Relaxed structures from a DFT study of an adlayer of CH3O on Si-terminated C49-TiSi2(021) (axes a < c < b)

They can include metastable forms and reference structures, such as a clean host or a free molecule. Learned potentials proposed many of the starting structures, and made any amorphous part.

A slab (C13H39O13Si60Ti30), relaxed in rev-vdW-DF2 with the first 50 atoms held:
155
Lattice="11.7086 0 0 -1.6479 11.592 0 0 0 27.5" pbc="T T F"
Si 1.822 2.099 6
Si 10.859 4.418 6
Si 8.188 6.736 6
Si 5.517 9.055 6
Si 2.845 11.373 6
Si 8.806 2.053 6.371
Si 6.135 4.371 6.371
Si 3.464 6.689 6.371
Si 0.793 9.008 6.371
Si 9.83 11.326 6.371
Ti 7.108 0.096 7.026
Ti 4.437 2.414 7.026
Ti 1.766 4.732 7.026
Ti -0.906 7.051 7.026
Ti 8.132 9.369 7.026
Ti 11.299 2.226 7.299
Ti 8.627 4.544 7.299
Ti 5.956 6.863 7.299
Ti 3.285 9.181 7.299
Ti 0.614 11.499 7.299
Si 9.6 0.269 7.954
Si 6.929 2.587 7.954
Si 4.258 4.906 7.954
Si 1.586 7.224 7.954
Si -1.085 9.543 7.954
Si 4.876 0.222 8.325
Si 2.205 2.541 8.325
Si -0.466 4.859 8.325
Si 8.571 7.177 8.325
Si 5.9 9.496 8.325
Si 0.732 0.844 9.162
Si 9.77 3.162 9.162
Si 7.098 5.481 9.162
Si 4.427 7.799 9.162
Si 1.756 10.117 9.162
Si 7.717 0.797 9.533
Si 5.045 3.115 9.533
Si 2.374 5.434 9.533
Si -0.297 7.752 9.533
Si 8.74 10.07 9.533
Ti 3.347 1.158 10.188
Ti 0.676 3.477 10.188
Ti 9.713 5.795 10.188
Ti 7.042 8.114 10.188
Ti 4.371 10.432 10.188
Ti 10.209 0.97 10.46
Ti 7.538 3.289 10.46
Ti 4.866 5.607 10.46
Ti 2.195 7.926 10.46
Ti -0.476 10.244 10.46
Si 5.86 1.363 11.139
Si 3.196 3.663 11.149
Si 0.516 5.975 11.118
Si 9.537 8.314 11.068
Si 6.859 10.628 11.111
Si 1.075 1.278 11.482
Si 10.112 3.53 11.497
Si 7.489 5.918 11.452
Si 4.76 8.197 11.462
Si 2.125 10.528 11.465
Si 0.668 8.853 12.307
Si 9.684 11.193 12.313
Si 6.047 4.247 12.386
Si 3.341 6.51 12.45
Si 8.696 1.957 12.565
Si 10.265 6.547 12.672
Si 7.641 8.762 12.684
Si 3.942 1.781 12.802
Si 4.902 11.135 12.787
Si 1.304 4.11 12.864
Ti 5.934 6.817 13.194
Ti 0.486 11.368 13.216
Ti 8.57 4.58 13.302
Ti 3.175 9.041 13.263
Ti 11.208 2.098 13.438
Ti 10.165 9.018 13.532
Ti 1.043 6.728 13.626
Ti 7.483 11.195 13.586
Ti 6.403 2.113 13.734
Ti 3.872 4.312 13.728
Si 10.998 4.755 14.035
Si 5.66 9.224 14.053
Si 2.007 2.144 14.208
Si 2.869 11.396 14.217
Si 8.511 7.134 14.285
Si 0.842 9.126 14.768
Si 9.832 11.27 14.778
Si 6.616 5.222 15.008
Si 4.142 7.154 15.023
O 5.552 3.738 15.211
O 0.077 5.668 15.314
O 6.522 10.164 15.252
Si 8.851 3.265 15.419
O 3.268 5.636 15.374
O 7.775 1.887 15.461
O 10.377 2.439 15.594
O 5.084 0.359 15.712
O 2.656 2.617 15.709
H 0.546 3.02 16.201
H 7.823 8.864 16.231
H -0.841 7.238 16.32
H 7.33 0.131 16.418
H 1.847 4.597 16.445
O 0.833 9.624 16.408
H 5.095 2.205 16.5
C -0.611 6.173 16.47
C 7.042 9.601 16.468
O 9.844 11.511 16.47
C 7.82 1.072 16.644
C 5.369 3.256 16.573
C 2.583 5.382 16.61
H 10.161 5.62 16.622
O 6.542 5.651 16.634
O 4.251 7.837 16.569
C 11.284 2.802 16.65
H 3.815 10.158 16.739
H 1.899 0.974 16.769
H 8.875 0.891 16.905
C 2.516 1.872 16.923
H 2.077 6.298 16.931
H 8.389 6.578 16.947
C 3.38 11.158 16.906
O 8.677 3.878 16.976
H 6.215 9.127 17.011
H 6.305 3.387 17.123
H 4.582 3.83 17.067
H 7.473 10.413 17.06
H 10.943 3.697 17.178
H 10.016 9.535 17.152
H 2.337 11.042 17.216
H 3.503 1.571 17.289
H 11.381 1.957 17.342
H 0.039 6.041 17.349
H 1.837 8.034 17.289
H 3.291 5.072 17.391
H 7.306 1.572 17.477
C 7.443 6.354 17.462
C 1.143 8.847 17.541
C 10.034 10.578 17.515
H 5.588 0.09 17.695
H 2.045 2.511 17.691
H 6.994 7.305 17.778
C 4.391 7.42 17.918
H 4.888 6.444 18
H 0.232 8.418 17.996
H -0.707 10.755 18.011
C 8.838 3.476 18.32
H 1.632 9.481 18.303
H 9.231 10.708 18.265
H 9.323 2.494 18.43
H 7.657 5.762 18.366
H 3.409 7.371 18.418
H 4.994 8.172 18.455
H 7.854 3.433 18.821
H 9.454 4.223 18.852

A slab (C13H39O13Si60Ti30), relaxed in rev-vdW-DF2 with the first 50 atoms held:
155
Lattice="11.7086 0 0 -1.6479 11.592 0 0 0 27.5" pbc="T T F"
Si 1.822 2.099 6
Si 10.859 4.418 6
Si 8.188 6.736 6
Si 5.517 9.055 6
Si 2.845 11.373 6
Si 8.806 2.053 6.371
Si 6.135 4.371 6.371
Si 3.464 6.689 6.371
Si 0.793 9.008 6.371
Si 9.83 11.326 6.371
Ti 7.108 0.096 7.026
Ti 4.437 2.414 7.026
Ti 1.766 4.732 7.026
Ti -0.906 7.051 7.026
Ti 8.132 9.369 7.026
Ti 11.299 2.226 7.299
Ti 8.627 4.544 7.299
Ti 5.956 6.863 7.299
Ti 3.285 9.181 7.299
Ti 0.614 11.499 7.299
Si 9.6 0.269 7.954
Si 6.929 2.587 7.954
Si 4.258 4.906 7.954
Si 1.586 7.224 7.954
Si -1.085 9.543 7.954
Si 4.876 0.222 8.325
Si 2.205 2.541 8.325
Si -0.466 4.859 8.325
Si 8.571 7.177 8.325
Si 5.9 9.496 8.325
Si 0.732 0.844 9.162
Si 9.77 3.162 9.162
Si 7.098 5.481 9.162
Si 4.427 7.799 9.162
Si 1.756 10.117 9.162
Si 7.717 0.797 9.533
Si 5.045 3.115 9.533
Si 2.374 5.434 9.533
Si -0.297 7.752 9.533
Si 8.74 10.07 9.533
Ti 3.347 1.158 10.188
Ti 0.676 3.477 10.188
Ti 9.713 5.795 10.188
Ti 7.042 8.114 10.188
Ti 4.371 10.432 10.188
Ti 10.209 0.97 10.46
Ti 7.538 3.289 10.46
Ti 4.866 5.607 10.46
Ti 2.195 7.926 10.46
Ti -0.476 10.244 10.46
Si 5.848 1.371 11.134
Si 3.178 3.669 11.139
Si 0.516 5.966 11.12
Si 9.562 8.303 11.132
Si 6.875 10.636 11.116
Si 1.07 1.242 11.459
Si 10.146 3.59 11.467
Si 7.448 5.891 11.455
Si 4.787 8.202 11.455
Si 2.093 10.525 11.465
Si 8.679 1.94 12.415
Si 6.027 4.214 12.406
Si 3.347 6.536 12.381
Si 0.662 8.853 12.385
Si 9.667 11.159 12.368
Si 10.315 6.439 12.738
Si 7.647 8.8 12.735
Si 4.932 11.124 12.715
Si 3.889 1.838 12.79
Si 1.256 4.101 12.801
Ti 11.219 2.132 13.236
Ti 8.573 4.503 13.216
Ti 3.22 9.091 13.232
Ti 0.471 11.401 13.247
Ti 5.905 6.793 13.255
Ti 1.132 6.638 13.631
Ti 6.431 2.016 13.747
Ti 3.812 4.385 13.661
Ti 10.162 8.996 13.707
Ti 7.442 11.325 13.666
Si 8.366 6.931 14.115
Si 5.649 9.241 14.057
Si 2.931 11.497 14.097
Si 1.902 2.19 14.209
Si -0.595 4.693 14.27
Si 9.87 11.497 14.815
Si 1.306 9.53 14.94
Si 9.36 2.809 14.951
Si 6.688 4.957 14.966
Si 3.956 7.253 14.965
O 0.254 8.041 15.101
O 5.452 3.604 15.159
O 2.779 5.838 15.199
O 8.201 1.466 15.263
O 6.391 10.16 15.318
O 5.372 0.667 15.417
O 9.055 7.77 15.453
O 2.336 2.681 15.761
H -0.396 6.545 16.346
H 1.376 4.95 16.427
C 0.084 7.526 16.43
H 6.663 8.449 16.439
O 11.41 0.271 16.496
H 4.377 2.452 16.462
C 5.157 3.201 16.508
C 2.377 5.387 16.517
C 6.802 9.53 16.534
C 8.173 1.012 16.636
O 9.505 3.279 16.568
O 6.769 5.398 16.599
O 4.088 7.771 16.582
O 1.19 10.028 16.562
H 7.527 0.146 16.675
C 5.223 0.153 16.747
H 7.856 9.767 16.718
H 2.326 0.852 16.779
H -0.162 3.554 16.824
C 8.906 7.34 16.811
H 3.924 10.7 16.788
H 9.194 0.743 16.943
H 3.069 4.625 16.88
H 1.062 7.417 16.903
H 4.168 0.189 17.022
C 2.129 1.922 16.953
H 6.06 2.789 16.973
H 9.424 6.382 16.971
H 7.85 7.193 17.037
H -0.513 8.222 17.022
H 4.824 4.067 17.092
H 2.369 6.231 17.213
H -1.382 9.985 17.215
H 7.798 1.806 17.297
H 1.096 2.023 17.301
H 5.795 0.765 17.45
C 10.625 3.39 17.409
H 6.18 9.892 17.371
H 9.319 8.107 17.479
H 4.764 6.089 17.648
C 10.059 10.995 17.568
H 2.813 2.304 17.73
H 7.878 4.005 17.703
H 2.567 8.957 17.717
C 7.221 4.875 17.837
C 4.59 7.166 17.765
C 1.684 9.606 17.822
H 10.75 2.477 18.019
H 10.482 4.254 18.085
H 5.548 7.628 18.056
H 9.186 10.92 18.243
H -0.794 11.379 18.153
H 7.788 5.655 18.375
H 0.902 9.074 18.392
H 1.965 10.493 18.416
H 6.362 4.602 18.475
H 3.868 7.328 18.585

A slab (C13H39O13Si60Ti30), relaxed in rev-vdW-DF2 with the first 50 atoms held:
155
Lattice="11.7086 0 0 -1.6479 11.592 0 0 0 27.5" pbc="T T F"
Si 1.822 2.099 6
Si 10.859 4.418 6
Si 8.188 6.736 6
Si 5.517 9.055 6
Si 2.845 11.373 6
Si 8.806 2.053 6.371
Si 6.135 4.371 6.371
Si 3.464 6.689 6.371
Si 0.793 9.008 6.371
Si 9.83 11.326 6.371
Ti 7.108 0.096 7.026
Ti 4.437 2.414 7.026
Ti 1.766 4.732 7.026
Ti -0.906 7.051 7.026
Ti 8.132 9.369 7.026
Ti 11.299 2.226 7.299
Ti 8.627 4.544 7.299
Ti 5.956 6.863 7.299
Ti 3.285 9.181 7.299
Ti 0.614 11.499 7.299
Si 9.6 0.269 7.954
Si 6.929 2.587 7.954
Si 4.258 4.906 7.954
Si 1.586 7.224 7.954
Si -1.085 9.543 7.954
Si 4.876 0.222 8.325
Si 2.205 2.541 8.325
Si -0.466 4.859 8.325
Si 8.571 7.177 8.325
Si 5.9 9.496 8.325
Si 0.732 0.844 9.162
Si 9.77 3.162 9.162
Si 7.098 5.481 9.162
Si 4.427 7.799 9.162
Si 1.756 10.117 9.162
Si 7.717 0.797 9.533
Si 5.045 3.115 9.533
Si 2.374 5.434 9.533
Si -0.297 7.752 9.533
Si 8.74 10.07 9.533
Ti 3.347 1.158 10.188
Ti 0.676 3.477 10.188
Ti 9.713 5.795 10.188
Ti 7.042 8.114 10.188
Ti 4.371 10.432 10.188
Ti 10.209 0.97 10.46
Ti 7.538 3.289 10.46
Ti 4.866 5.607 10.46
Ti 2.195 7.926 10.46
Ti -0.476 10.244 10.46
Si 5.86 1.362 11.14
Si 3.195 3.663 11.149
Si 0.516 5.975 11.119
Si 9.537 8.313 11.069
Si 6.858 10.628 11.111
Si 1.074 1.278 11.482
Si 10.111 3.53 11.497
Si 7.488 5.918 11.452
Si 4.76 8.197 11.462
Si 2.124 10.528 11.465
Si 0.668 8.851 12.307
Si 9.684 11.192 12.312
Si 6.047 4.247 12.386
Si 3.34 6.51 12.446
Si 8.696 1.957 12.564
Si 10.266 6.546 12.673
Si 7.64 8.762 12.684
Si 3.941 1.781 12.803
Si 4.9 11.136 12.788
Si 1.304 4.108 12.865
Ti 5.933 6.817 13.194
Ti 0.485 11.367 13.217
Ti 8.569 4.58 13.303
Ti 3.175 9.041 13.261
Ti 11.207 2.096 13.438
Ti 10.165 9.017 13.532
Ti 1.045 6.725 13.628
Ti 7.482 11.195 13.586
Ti 6.403 2.113 13.733
Ti 3.87 4.314 13.725
Si 10.997 4.753 14.036
Si 5.659 9.224 14.051
Si 2.006 2.141 14.21
Si 2.867 11.393 14.22
Si 8.51 7.134 14.284
Si 0.843 9.126 14.769
Si 9.83 11.269 14.778
Si 6.614 5.222 15.009
Si 4.133 7.155 15.02
O 5.548 3.74 15.211
O 0.076 5.664 15.316
O 6.522 10.161 15.252
Si 8.848 3.264 15.419
O 3.249 5.64 15.363
O 7.771 1.886 15.459
O 10.373 2.437 15.594
O 5.077 0.352 15.718
O 2.653 2.611 15.713
H 0.543 3.016 16.202
H 7.833 8.872 16.232
H -0.843 7.235 16.32
H 7.324 0.128 16.412
H 1.85 4.587 16.449
O 0.838 9.623 16.408
H 5.098 2.201 16.495
C -0.615 6.17 16.471
C 7.037 9.594 16.468
O 9.84 11.506 16.47
C 7.816 1.068 16.64
C 5.367 3.253 16.572
C 2.581 5.379 16.608
H 10.156 5.618 16.621
O 6.538 5.652 16.636
O 4.237 7.834 16.568
C 11.281 2.798 16.65
H 3.802 10.148 16.741
H 1.912 0.957 16.767
H 8.871 0.885 16.899
C 2.515 1.864 16.925
H 2.07 6.289 16.936
H 8.382 6.59 16.942
C 3.376 11.151 16.911
O 8.672 3.875 16.977
H 6.212 9.1 16.995
H 6.302 3.388 17.122
H 4.577 3.822 17.067
H 10.011 9.526 17.141
H 7.448 10.406 17.075
H 10.939 3.694 17.178
H 2.335 11.043 17.23
H 3.504 1.577 17.298
H 11.376 1.953 17.341
H 1.816 8.015 17.287
H 3.3 5.074 17.38
H 0.033 6.037 17.352
H 7.303 1.567 17.474
C 7.442 6.353 17.464
C 1.138 8.84 17.54
C 10.028 10.566 17.51
H 5.595 0.078 17.696
H 2.03 2.495 17.69
H 6.988 7.298 17.792
C 4.381 7.42 17.917
H 4.885 6.447 18
H 0.22 8.427 17.997
H -0.714 10.74 18.009
C 8.834 3.469 18.32
H 1.639 9.464 18.302
H 9.223 10.691 18.259
H 9.319 2.486 18.427
H 7.668 5.754 18.36
H 3.4 7.365 18.418
H 4.979 8.177 18.453
H 7.85 3.425 18.821
H 9.451 4.214 18.854

A slab (C15H45O15Si60Ti30), relaxed in rev-vdW-DF2 with the first 50 atoms held:
165
Lattice="11.7086 0 0 -1.6479 11.592 0 0 0 27.5" pbc="T T F"
Si 1.822 2.099 6
Si 10.859 4.418 6
Si 8.188 6.736 6
Si 5.517 9.055 6
Si 2.845 11.373 6
Si 8.806 2.053 6.371
Si 6.135 4.371 6.371
Si 3.464 6.689 6.371
Si 0.793 9.008 6.371
Si 9.83 11.326 6.371
Ti 7.108 0.096 7.026
Ti 4.437 2.414 7.026
Ti 1.766 4.732 7.026
Ti -0.906 7.051 7.026
Ti 8.132 9.369 7.026
Ti 11.299 2.226 7.299
Ti 8.627 4.544 7.299
Ti 5.956 6.863 7.299
Ti 3.285 9.181 7.299
Ti 0.614 11.499 7.299
Si 9.6 0.269 7.954
Si 6.929 2.587 7.954
Si 4.258 4.906 7.954
Si 1.586 7.224 7.954
Si -1.085 9.543 7.954
Si 4.876 0.222 8.325
Si 2.205 2.541 8.325
Si -0.466 4.859 8.325
Si 8.571 7.177 8.325
Si 5.9 9.496 8.325
Si 0.732 0.844 9.162
Si 9.77 3.162 9.162
Si 7.098 5.481 9.162
Si 4.427 7.799 9.162
Si 1.756 10.117 9.162
Si 7.717 0.797 9.533
Si 5.045 3.115 9.533
Si 2.374 5.434 9.533
Si -0.297 7.752 9.533
Si 8.74 10.07 9.533
Ti 3.347 1.158 10.188
Ti 0.676 3.477 10.188
Ti 9.713 5.795 10.188
Ti 7.042 8.114 10.188
Ti 4.371 10.432 10.188
Ti 10.209 0.97 10.46
Ti 7.538 3.289 10.46
Ti 4.866 5.607 10.46
Ti 2.195 7.926 10.46
Ti -0.476 10.244 10.46
Si 5.869 1.354 11.137
Si 3.169 3.676 11.13
Si 0.509 5.959 11.107
Si 9.537 8.319 11.104
Si 6.874 10.624 11.118
Si 2.123 10.518 11.442
Si 1.081 1.296 11.482
Si 10.129 3.562 11.489
Si 7.439 5.893 11.45
Si 4.783 8.216 11.456
Si 9.744 11.193 12.337
Si 6.032 4.239 12.414
Si 3.335 6.545 12.354
Si 0.679 8.865 12.378
Si 8.702 1.963 12.555
Si 10.298 6.508 12.65
Si 3.91 1.85 12.732
Si 1.225 4.107 12.818
Si 7.596 8.776 12.751
Si 5.005 11.08 12.799
Ti 3.222 9.091 13.232
Ti 0.549 11.396 13.195
Ti 8.571 4.547 13.262
Ti 5.858 6.803 13.25
Ti 11.201 2.194 13.411
Ti 3.778 4.388 13.628
Ti 1.111 6.674 13.599
Ti 10.152 8.978 13.629
Ti 7.607 11.226 13.551
Ti 6.371 2.074 13.736
Si 8.359 6.915 14.09
Si 2.957 11.516 14.06
Si 2.005 2.189 14.208
Si -0.671 4.874 14.192
Si 5.633 9.153 14.264
Si 0.329 0.071 14.89
Si 3.769 7.22 14.949
Si 1.355 9.633 14.939
O 9.118 10.354 15.022
Si 6.469 5.233 15.068
O 2.658 5.755 15.069
O 0.288 8.165 15.128
O 5.458 3.746 15.195
H 9.385 0.74 15.357
O 5.304 0.781 15.371
Si 8.802 3.396 15.449
O 9.203 7.525 15.445
H 6.053 11.543 15.374
O 7.746 1.996 15.472
O 2.667 2.647 15.705
O 10.32 2.57 15.678
C 8.341 0.749 15.753
O 5.9 9.673 15.854
H 1.269 4.625 16.044
H 7.938 9.198 16.197
H 0.49 3.012 16.316
C 2.121 5.247 16.309
C 8.692 9.957 16.331
H -0.377 6.737 16.445
O 0.325 0.443 16.537
H 4.764 2.373 16.51
C 0.103 7.721 16.475
C 5.261 3.325 16.554
O 3.624 7.635 16.602
O 1.299 10.185 16.555
H 4.056 10.768 16.617
C 5.521 0.252 16.682
C 11.185 3.069 16.702
O 6.303 5.782 16.674
H 8.453 0.584 16.837
H 2.874 4.66 16.839
H 9.09 5.993 16.845
C 8.925 7.077 16.775
H 2.695 0.926 16.872
H 1.783 6.067 16.935
H 9.538 9.555 16.891
H 8.279 10.819 16.864
C 2.573 2.014 16.974
H 6.233 3.225 17.045
H 10.954 4.118 16.951
H 7.89 7.305 17.031
H 1.078 7.654 16.969
H -0.507 8.449 17.026
H 6.382 0.755 17.137
O 8.574 3.872 17.065
H 4.646 4.058 17.09
H 6.001 8.034 17.119
C 5.875 9.123 17.149
H 4.639 0.441 17.304
H 1.61 2.22 17.45
H 9.576 7.587 17.493
H 3.346 2.418 17.641
H 11.105 2.455 17.611
H 4.924 9.36 17.645
H 4.138 6.003 17.819
H 2.801 9.394 17.769
H 6.685 9.575 17.75
C 1.807 9.853 17.831
H -0.686 10.528 17.842
C -1.148 11.525 17.836
C 3.751 7.026 17.871
C 6.607 5.615 18.046
H 9.161 2.108 18.056
C 8.561 3.021 18.198
H 7.665 5.394 18.21
H 1.155 0.602 18.419
H 2.773 7.005 18.385
H 1.136 9.16 18.371
H 1.869 10.773 18.437
H 9.592 11.473 18.367
H 7.53 2.71 18.452
H 6.012 4.807 18.506
H 4.432 7.614 18.507
H 6.358 6.551 18.572
H 8.973 3.567 19.064

A slab (C15H45O15Si60Ti30), relaxed in rev-vdW-DF2 with the first 50 atoms held:
165
Lattice="11.7086 0 0 -1.6479 11.592 0 0 0 27.5" pbc="T T F"
Si 1.822 2.099 6
Si 10.859 4.418 6
Si 8.188 6.736 6
Si 5.517 9.055 6
Si 2.845 11.373 6
Si 8.806 2.053 6.371
Si 6.135 4.371 6.371
Si 3.464 6.689 6.371
Si 0.793 9.008 6.371
Si 9.83 11.326 6.371
Ti 7.108 0.096 7.026
Ti 4.437 2.414 7.026
Ti 1.766 4.732 7.026
Ti -0.906 7.051 7.026
Ti 8.132 9.369 7.026
Ti 11.299 2.226 7.299
Ti 8.627 4.544 7.299
Ti 5.956 6.863 7.299
Ti 3.285 9.181 7.299
Ti 0.614 11.499 7.299
Si 9.6 0.269 7.954
Si 6.929 2.587 7.954
Si 4.258 4.906 7.954
Si 1.586 7.224 7.954
Si -1.085 9.543 7.954
Si 4.876 0.222 8.325
Si 2.205 2.541 8.325
Si -0.466 4.859 8.325
Si 8.571 7.177 8.325
Si 5.9 9.496 8.325
Si 0.732 0.844 9.162
Si 9.77 3.162 9.162
Si 7.098 5.481 9.162
Si 4.427 7.799 9.162
Si 1.756 10.117 9.162
Si 7.717 0.797 9.533
Si 5.045 3.115 9.533
Si 2.374 5.434 9.533
Si -0.297 7.752 9.533
Si 8.74 10.07 9.533
Ti 3.347 1.158 10.188
Ti 0.676 3.477 10.188
Ti 9.713 5.795 10.188
Ti 7.042 8.114 10.188
Ti 4.371 10.432 10.188
Ti 10.209 0.97 10.46
Ti 7.538 3.289 10.46
Ti 4.866 5.607 10.46
Ti 2.195 7.926 10.46
Ti -0.476 10.244 10.46
Si 5.844 1.365 11.139
Si 3.171 3.663 11.126
Si 0.52 5.971 11.145
Si 9.559 8.3 11.072
Si 6.876 10.638 11.104
Si 7.478 5.896 11.434
Si 4.793 8.216 11.415
Si 1.09 1.293 11.489
Si 10.077 3.511 11.491
Si 2.096 10.513 11.457
Si 9.69 11.21 12.293
Si 6.035 4.239 12.365
Si 3.34 6.557 12.351
Si 0.72 8.835 12.487
Si 8.667 1.94 12.603
Si 7.654 8.757 12.66
Si 4.977 11.144 12.747
Si 3.854 1.843 12.793
Si 1.269 4.05 12.844
Si 10.312 6.55 12.763
Ti 5.905 6.793 13.131
Ti 3.296 9.107 13.193
Ti 8.534 4.59 13.317
Ti 0.498 11.396 13.251
Ti 11.179 2.09 13.399
Ti 10.104 9.064 13.491
Ti 3.799 4.398 13.595
Ti 7.549 11.157 13.624
Ti 6.327 2.118 13.745
Ti 1.207 6.585 13.743
Si 5.707 9.175 14.014
Si 10.975 4.658 14.071
Si 2.944 11.51 14.088
Si 8.296 6.993 14.205
Si 1.929 2.161 14.342
Si 9.921 11.276 14.768
Si 4.103 7.299 14.85
Si 6.397 5.172 14.964
Si 1.611 9.501 14.97
O 5.292 3.724 15.074
O 2.976 5.89 15.149
O 6.574 9.943 15.266
O 5.304 0.728 15.422
O 0.134 5.308 15.41
O 0.867 7.969 15.425
H 9.129 0.729 15.499
Si 8.755 3.489 15.518
H -0.919 9.062 15.471
O 7.624 2.17 15.564
O 10.299 2.652 15.575
H 10.67 7.231 15.587
H 7.422 0.155 15.689
O 8.556 7.744 15.701
C -0.473 8.113 15.864
C 8.133 0.918 15.972
O 2.102 2.634 15.978
H 4.329 2.383 16.24
C 4.933 3.264 16.387
O -1.316 11.142 16.437
C 2.684 5.612 16.537
O 4.572 7.561 16.461
O 1.52 10.229 16.503
H 0.066 1.719 16.613
H 2.238 4.618 16.586
O 6.486 5.481 16.588
C 6.772 9.591 16.63
C 5.414 0.315 16.786
C 10.828 2.197 16.822
C -0.183 5.292 16.804
H 6.394 8.581 16.799
H 7.839 9.633 16.84
H 4.182 10.893 16.847
H 2.294 0.768 16.915
H 5.846 3.022 16.937
H 4.362 4.025 16.916
H 2.002 6.383 16.907
H 10.465 5.085 16.964
H 8.756 6.119 17.016
C 8.642 7.208 17.016
H -0.512 8.265 16.95
H 8.299 0.888 17.061
H 3.608 5.66 17.121
H 3.388 9.139 17.069
C 2.266 1.841 17.153
O 8.726 3.936 17.157
H 4.431 0.323 17.264
H 6.08 1.01 17.311
H 10.16 1.464 17.283
H 0.419 4.523 17.305
H 0.063 6.26 17.258
H 6.23 10.301 17.279
H 10.955 3.026 17.524
H 9.489 7.669 17.545
C 3.947 8.295 17.485
H 7.735 7.459 17.577
H 3.189 2.134 17.679
C 9.741 10.928 17.658
H 8.675 11.205 17.651
C 1.265 9.786 17.816
H 1.438 2.038 17.852
C 6.184 5.575 17.946
H 1.261 8.687 17.908
H 9.799 9.864 17.961
H 5.524 6.434 18.134
H 3.258 7.666 18.077
H 7.294 2.818 18.2
H 4.717 8.682 18.176
H 0.298 10.177 18.16
C 8.296 3.264 18.32
H 5.694 4.667 18.336
H -1.478 11.53 18.449
H 7.111 5.717 18.524
H 2.05 10.171 18.495
H 8.992 2.461 18.621
H 8.246 3.987 19.149

A slab (C15H45O15Si60Ti30), relaxed in rev-vdW-DF2 with the first 50 atoms held:
165
Lattice="11.7086 0 0 -1.6479 11.592 0 0 0 27.5" pbc="T T F"
Si 1.822 2.099 6
Si 10.859 4.418 6
Si 8.188 6.736 6
Si 5.517 9.055 6
Si 2.845 11.373 6
Si 8.806 2.053 6.371
Si 6.135 4.371 6.371
Si 3.464 6.689 6.371
Si 0.793 9.008 6.371
Si 9.83 11.326 6.371
Ti 7.108 0.096 7.026
Ti 4.437 2.414 7.026
Ti 1.766 4.732 7.026
Ti -0.906 7.051 7.026
Ti 8.132 9.369 7.026
Ti 11.299 2.226 7.299
Ti 8.627 4.544 7.299
Ti 5.956 6.863 7.299
Ti 3.285 9.181 7.299
Ti 0.614 11.499 7.299
Si 9.6 0.269 7.954
Si 6.929 2.587 7.954
Si 4.258 4.906 7.954
Si 1.586 7.224 7.954
Si -1.085 9.543 7.954
Si 4.876 0.222 8.325
Si 2.205 2.541 8.325
Si -0.466 4.859 8.325
Si 8.571 7.177 8.325
Si 5.9 9.496 8.325
Si 0.732 0.844 9.162
Si 9.77 3.162 9.162
Si 7.098 5.481 9.162
Si 4.427 7.799 9.162
Si 1.756 10.117 9.162
Si 7.717 0.797 9.533
Si 5.045 3.115 9.533
Si 2.374 5.434 9.533
Si -0.297 7.752 9.533
Si 8.74 10.07 9.533
Ti 3.347 1.158 10.188
Ti 0.676 3.477 10.188
Ti 9.713 5.795 10.188
Ti 7.042 8.114 10.188
Ti 4.371 10.432 10.188
Ti 10.209 0.97 10.46
Ti 7.538 3.289 10.46
Ti 4.866 5.607 10.46
Ti 2.195 7.926 10.46
Ti -0.476 10.244 10.46
Si 5.851 1.352 11.142
Si 3.173 3.651 11.124
Si 0.516 5.977 11.137
Si 9.553 8.303 11.086
Si 6.863 10.633 11.098
Si 7.485 5.886 11.437
Si 4.785 8.222 11.43
Si 1.092 1.302 11.476
Si 10.081 3.536 11.48
Si 2.084 10.497 11.454
Si 9.69 11.193 12.234
Si 3.316 6.528 12.31
Si 6.05 4.226 12.372
Si 0.717 8.865 12.525
Si 8.672 1.969 12.566
Si 7.624 8.789 12.726
Si 3.892 1.83 12.782
Si 1.269 4.075 12.812
Si 10.324 6.544 12.758
Si 4.981 11.124 12.784
Ti 5.924 6.789 13.144
Ti 0.501 11.433 13.221
Ti 11.208 2.117 13.337
Ti 3.25 9.114 13.271
Ti 8.54 4.579 13.352
Ti 10.093 9.082 13.508
Ti 7.57 11.241 13.526
Ti 3.819 4.358 13.576
Ti 6.348 2.08 13.751
Ti 1.19 6.564 13.753
Si 10.967 4.635 14.083
Si 2.943 11.474 14.118
Si 8.321 6.999 14.187
Si 5.694 9.177 14.151
Si 1.961 2.216 14.265
Si 4.014 7.059 14.582
Si 9.93 11.359 14.665
Si 6.438 5.148 14.992
O 5.349 3.694 15.127
O 2.984 5.748 15.188
H -0.385 9.311 15.19
H 9.347 0.727 15.291
O 5.324 0.74 15.42
O 0.138 5.337 15.39
H -0.943 7.553 15.43
H 6.002 11.569 15.438
O 7.715 2.017 15.527
Si 8.745 3.425 15.545
O 1.069 7.859 15.564
Si 2.389 9.015 15.65
O 8.648 7.79 15.663
C -0.252 8.337 15.743
O 6.254 9.65 15.67
C 8.324 0.763 15.765
O 10.305 2.69 15.776
O 2.14 2.635 15.911
H 4.416 2.375 16.371
O -1.596 11.325 16.393
C 5.041 3.249 16.465
H 8.601 9.907 16.544
O 1.603 10.235 16.514
H 3.024 0.862 16.561
C 2.795 5.544 16.609
O 6.165 5.782 16.554
C 5.604 0.28 16.745
H 2.453 4.514 16.736
H 4.269 10.822 16.725
H 8.532 0.593 16.834
C -0.195 5.388 16.777
O 3.395 8.29 16.823
H -0.456 8.6 16.787
C 2.381 1.668 16.933
H 0.256 2.566 16.947
H 10.458 5.142 16.928
H 8.727 6.082 16.867
C 8.791 7.172 16.938
H 5.947 7.978 16.855
C 6.156 9.051 16.947
H 5.977 2.994 16.971
H 4.515 4.026 17.011
H 2.051 6.257 16.963
C 10.89 2.447 17.061
H 3.743 5.731 17.126
H 6.404 0.896 17.169
O 8.445 3.917 17.151
H 0 6.395 17.167
C 9.236 10.541 17.179
H 1.446 1.2 17.263
H 0.427 4.674 17.329
H 4.716 0.381 17.38
H 10.665 1.434 17.412
H 9.756 7.447 17.385
H 7.102 9.207 17.481
H 5.362 9.533 17.535
H 8.002 7.525 17.609
H 2.859 2.175 17.79
H 10.53 3.176 17.795
C 1.06 10.227 17.826
H 0.098 10.753 17.799
H 8.586 11.179 17.813
H 9.814 9.893 17.864
C 6.286 5.656 17.953
H 8.543 2.067 18.17
C 3.311 8.191 18.234
H 0.9 9.21 18.221
C 8.203 3.106 18.292
H 7.31 5.42 18.262
H 5.613 4.885 18.366
H 6.005 6.62 18.41
H 7.129 3.084 18.54
H 1.734 10.754 18.527
H 4.165 7.596 18.592
H 2.385 7.689 18.566
H 3.362 9.183 18.712
H 8.737 3.534 19.159
